Relaxed surfaces of Nb3Ti2Sn2Li3Ag6Mg4 (P4/mmm)

Miller indices refer to the conventional cell with roughly a = 3.3 Å, c = 32.5 Å. A slab's termination, or an adsorbate's site, needn't be the most stable one. Unless it was free, the lattice is the bulk crystal's, which may come from another functional.

A (001) slab (6 Ag, 3 Li, 4 Mg, 3 Nb, 2 Sn and 2 Ti atoms), relaxed in r2SCAN with the first 14 atoms held:
20
Lattice="3.3467 0 0 0 3.3467 0 0 0 45.0722" pbc="T T F"
Mg 0 0 12.268
Ag 1.673 1.673 13.878
Li 0 0 15.354
Ag 1.673 1.673 16.829
Mg 0 0 18.439
Ag 1.673 1.673 20.077
Mg 0 0 21.71
Ag 1.673 1.673 23.317
Li 0 0 24.777
Sn 1.673 1.673 26.413
Ti 0 0 28.139
Nb 1.673 1.673 29.611
Nb 0 0 31.23
Nb 1.673 1.673 32.848
Ag 1.673 1.673 7.483
Mg 0 0 8.995
Ag 1.673 1.673 10.665
Ti 0 0 34.302
Sn 1.673 1.673 36.088
Li 0 0 37.691

A (001) slab (6 Ag, 3 Li, 4 Mg, 3 Nb, 2 Sn and 2 Ti atoms), relaxed in r2SCAN with the first 14 atoms held:
20
Lattice="3.3467 0 0 0 3.3467 0 0 0 44.8962" pbc="T T F"
Ag 1.673 1.673 12.09
Mg 0 0 13.728
Ag 1.673 1.673 15.338
Li 0 0 16.813
Ag 1.673 1.673 18.288
Mg 0 0 19.899
Ag 1.673 1.673 21.537
Mg 0 0 23.17
Ag 1.673 1.673 24.777
Li 0 0 26.237
Sn 1.673 1.673 27.873
Ti 0 0 29.599
Nb 1.673 1.673 31.071
Nb 0 0 32.689
Li 0 0 7.429
Ag 1.673 1.673 8.887
Mg 0 0 10.484
Nb 1.673 1.673 34.322
Ti 0 0 35.839
Sn 1.673 1.673 37.506
